Relaxed structures from a DFT study of a vacancy of Ga next to interstitial H in GaN (P63mc)

They can include metastable forms, forms that only their symmetry keeps from distorting, and reference structures, such as a clean host or a free molecule. Many lattices were held, and may come from another functional. Learned potentials proposed many of the starting structures, and made any amorphous part.

A supercell with the defect (35 Ga, 1 H and 36 N atoms, charge -1, net moment 1 μB), relaxed in r2SCAN:
72
Lattice="-7.9599 2.7574 5.1846 7.9599 -2.7574 5.1846 4.7759 8.2721 5.1846" pbc="T T T"
N 0 1.834 1.958
Ga -1.592 0.908 2.603
Ga 1.591 0.906 2.606
N 6.369 -1.831 4.544
N -1.604 0.93 4.552
N 1.603 0.922 4.553
N 4.78 0.922 4.552
N -3.185 3.677 4.553
N -0.008 3.677 4.551
N 3.168 3.672 4.557
Ga 4.774 4.602 5.143
Ga 4.776 -0.916 5.189
Ga -3.185 1.832 5.19
Ga 0.001 1.826 5.181
Ga 3.181 1.841 5.184
Ga 6.369 1.844 5.193
Ga -1.599 4.583 5.205
Ga 1.589 4.595 5.181
Ga 3.19 7.352 5.178
N 4.778 -0.919 7.142
N -3.182 1.839 7.144
N 0.006 1.839 7.14
N 3.189 1.836 7.138
N 6.368 1.837 7.147
N -1.585 4.587 7.148
N 1.589 4.601 7.134
N 4.778 4.603 7.114
N 7.962 4.598 7.14
N 0.001 7.351 7.141
N 3.175 7.355 7.122
N 6.376 7.35 7.123
N -4.78 4.585 7.152
Ga 3.202 3.692 7.744
Ga -1.585 0.911 7.772
Ga 1.596 0.912 7.773
Ga 4.775 0.919 7.783
Ga 7.962 0.917 7.783
Ga -3.181 3.679 7.785
Ga 0.008 3.678 7.784
Ga 6.357 3.691 7.754
Ga 9.56 3.682 7.776
Ga -4.741 6.45 7.758
Ga -1.623 6.449 7.766
Ga 1.594 6.44 7.779
Ga 4.774 6.438 7.812
Ga 7.957 6.438 7.78
Ga -0.008 9.192 7.773
N 1.591 0.916 9.73
N 3.007 3.577 9.658
N 6.416 3.65 9.707
N -0.001 3.678 9.739
N 9.548 3.68 9.729
N -1.574 6.428 9.747
N 1.592 6.445 9.731
N 7.966 6.439 9.732
N 4.776 6.509 9.684
N -3.186 9.207 9.718
N 0 9.194 9.727
H 5.601 4.166 10.069
Ga 0.003 1.837 10.373
Ga 3.191 1.818 10.399
Ga 1.589 4.629 10.392
Ga 7.972 4.613 10.381
Ga 3.228 7.317 10.358
Ga 6.328 7.317 10.361
Ga 0.005 7.357 10.37
Ga -1.601 10.102 10.365
N 1.586 4.596 12.333
N 3.183 7.355 12.32
N 6.37 7.354 12.321
N 4.777 4.568 12.402
Ga 4.776 6.379 12.909

A supercell with the defect (35 Ga, 1 H and 36 N atoms, charge -1, net moment 1 μB), relaxed in HSE06:
72
Lattice="-7.9599 2.7574 5.1846 7.9599 -2.7574 5.1846 4.7759 8.2721 5.1846" pbc="T T T"
N 0.001 1.835 1.959
Ga -1.591 0.909 2.604
Ga 1.591 0.907 2.607
N 6.37 -1.83 4.545
N -1.604 0.935 4.553
N 1.605 0.929 4.553
N 4.781 0.923 4.552
N -3.184 3.679 4.553
N -0.006 3.678 4.551
N 3.169 3.673 4.564
Ga 4.777 4.604 5.142
Ga 4.775 -0.916 5.188
Ga -3.183 1.832 5.189
Ga 0.002 1.827 5.181
Ga 3.181 1.84 5.181
Ga 6.367 1.844 5.191
Ga -1.596 4.584 5.205
Ga 1.589 4.597 5.178
Ga 3.192 7.353 5.18
N 4.779 -0.917 7.143
N -3.18 1.84 7.144
N 0.006 1.84 7.141
N 3.189 1.833 7.136
N 6.369 1.836 7.147
N -1.585 4.589 7.148
N 1.587 4.603 7.132
N 4.779 4.602 7.119
N 7.965 4.6 7.141
N 0.003 7.352 7.142
N 3.175 7.356 7.124
N 6.379 7.352 7.125
N -4.778 4.586 7.152
Ga 3.199 3.69 7.719
Ga -1.585 0.911 7.772
Ga 1.595 0.909 7.771
Ga 4.777 0.919 7.781
Ga 7.963 0.916 7.783
Ga -3.179 3.679 7.784
Ga 0.006 3.678 7.782
Ga 6.361 3.69 7.75
Ga 9.564 3.685 7.776
Ga 1.595 6.441 7.778
Ga 4.776 6.442 7.818
Ga 7.959 6.44 7.78
Ga -4.737 6.452 7.762
Ga -1.624 6.452 7.769
Ga -0.008 9.193 7.771
N 2.972 3.555 9.643
N 1.59 0.915 9.73
N 6.426 3.647 9.705
N -0.003 3.678 9.739
N 9.552 3.681 9.729
N 1.594 6.446 9.732
N 7.968 6.44 9.733
N 4.779 6.52 9.683
N -3.185 9.209 9.726
N 0.001 9.196 9.728
N -1.57 6.428 9.752
H 5.621 4.173 10.068
Ga 0.002 1.837 10.373
Ga 3.189 1.798 10.404
Ga 1.571 4.637 10.397
Ga 7.977 4.614 10.381
Ga 3.235 7.32 10.357
Ga 6.325 7.32 10.358
Ga 0.007 7.36 10.37
Ga -1.601 10.101 10.366
N 1.587 4.598 12.334
N 3.185 7.356 12.322
N 6.371 7.355 12.322
N 4.778 4.57 12.42
Ga 4.777 6.378 12.911

A supercell with the defect (35 Ga, 1 H and 36 N atoms, charge -1, net moment 1 μB), relaxed in PBEsol:
72
Lattice="-7.9599 2.7574 5.1846 7.9599 -2.7574 5.1846 4.7759 8.2721 5.1846" pbc="T T T"
N -0.002 1.83 1.954
Ga -1.592 0.906 2.599
Ga 1.591 0.905 2.597
N 6.366 -1.835 4.542
N -1.608 0.928 4.549
N 1.601 0.925 4.547
N 4.774 0.92 4.547
N -3.192 3.673 4.549
N -0.009 3.674 4.546
N 3.166 3.67 4.546
Ga 4.769 4.597 5.149
Ga 4.775 -0.918 5.185
Ga -3.192 1.835 5.187
Ga -0.002 1.826 5.179
Ga 3.18 1.842 5.185
Ga 6.367 1.836 5.189
Ga -1.604 4.578 5.196
Ga 1.587 4.591 5.182
Ga 3.184 7.35 5.177
N 4.777 -0.923 7.139
N -3.185 1.836 7.141
N 0.003 1.836 7.137
N 3.189 1.835 7.133
N 6.365 1.833 7.143
N -4.783 4.583 7.142
N -1.589 4.586 7.142
N 1.588 4.597 7.13
N 4.772 4.596 7.115
N 7.959 4.593 7.139
N 0.001 7.349 7.139
N 3.177 7.349 7.123
N 6.372 7.343 7.126
Ga -4.758 6.441 7.749
Ga -1.589 0.913 7.771
Ga 1.599 0.917 7.777
Ga 4.772 0.917 7.781
Ga 7.961 0.914 7.777
Ga -3.187 3.678 7.778
Ga 0.008 3.675 7.784
Ga 3.194 3.685 7.792
Ga 6.353 3.684 7.751
Ga 9.556 3.673 7.772
Ga -1.609 6.439 7.771
Ga 1.594 6.432 7.778
Ga 4.773 6.426 7.802
Ga 7.957 6.433 7.778
Ga -0.006 9.189 7.774
N 1.587 0.904 9.729
N 3.061 3.604 9.681
N 6.411 3.648 9.706
N -0.012 3.675 9.736
N 9.544 3.677 9.726
N -1.579 6.425 9.747
N 1.589 6.436 9.729
N 7.964 6.436 9.731
N 4.778 6.545 9.68
N -3.188 9.204 9.721
N -0.003 9.187 9.727
H 5.563 4.146 10.054
Ga 0.004 1.835 10.366
Ga 3.184 1.854 10.375
Ga 1.616 4.598 10.37
Ga 7.966 4.608 10.378
Ga 0.005 7.348 10.369
Ga 3.209 7.321 10.36
Ga 6.343 7.329 10.365
Ga -1.599 10.102 10.365
N 1.583 4.593 12.324
N 3.179 7.354 12.319
N 6.372 7.356 12.321
N 4.779 4.579 12.451
Ga 4.776 6.403 12.92

A supercell with the defect (35 Ga, 1 H and 36 N atoms, charge -1, net moment 1 μB), relaxed in RPBE:
72
Lattice="-7.9599 2.7574 5.1846 7.9599 -2.7574 5.1846 4.7759 8.2721 5.1846" pbc="T T T"
N -0.002 1.833 1.956
Ga -1.592 0.905 2.6
Ga 1.59 0.905 2.599
N 6.368 -1.834 4.543
N 1.599 0.921 4.55
N -3.19 3.671 4.55
N -0.012 3.68 4.549
N 3.167 3.671 4.543
N -1.605 0.92 4.55
N 4.777 0.922 4.55
Ga 4.769 4.599 5.148
Ga 4.775 -0.918 5.186
Ga -3.189 1.831 5.187
Ga -0.003 1.827 5.179
Ga 3.179 1.842 5.186
Ga 6.371 1.841 5.19
Ga -1.609 4.586 5.198
Ga 1.588 4.592 5.183
Ga 3.184 7.349 5.175
N 4.777 -0.922 7.14
N -3.184 1.836 7.142
N 0.003 1.837 7.138
N 3.189 1.842 7.138
N 6.365 1.838 7.146
N -4.782 4.581 7.145
N -1.587 4.585 7.144
N 1.594 4.596 7.135
N 4.773 4.601 7.11
N 7.956 4.593 7.141
N -0.001 7.35 7.139
N 3.179 7.348 7.123
N 6.369 7.344 7.125
Ga -4.754 6.442 7.745
Ga -1.588 0.911 7.771
Ga 1.598 0.917 7.776
Ga 4.773 0.918 7.781
Ga 7.961 0.917 7.779
Ga -3.185 3.677 7.781
Ga 0.01 3.676 7.785
Ga 3.205 3.692 7.796
Ga 6.348 3.69 7.758
Ga 9.555 3.675 7.773
Ga -1.615 6.441 7.762
Ga 1.593 6.434 7.777
Ga 4.773 6.426 7.816
Ga 7.955 6.434 7.777
Ga -0.007 9.19 7.773
N 1.592 0.912 9.73
N 3.099 3.625 9.7
N -0.002 3.679 9.738
N 6.385 3.664 9.716
N 9.538 3.678 9.728
N -1.582 6.428 9.739
N 1.589 6.439 9.728
N 7.964 6.439 9.729
N 4.778 6.479 9.7
N -3.189 9.202 9.708
N -0.004 9.189 9.728
H 5.549 4.165 10.061
Ga 0.006 1.837 10.369
Ga 3.192 1.856 10.38
Ga 1.624 4.605 10.375
Ga 7.957 4.612 10.378
Ga 0.004 7.349 10.368
Ga 3.221 7.309 10.356
Ga 6.331 7.318 10.36
Ga -1.601 10.104 10.363
N 1.583 4.594 12.327
N 3.178 7.353 12.318
N 6.371 7.356 12.319
N 4.775 4.572 12.394
Ga 4.774 6.394 12.904
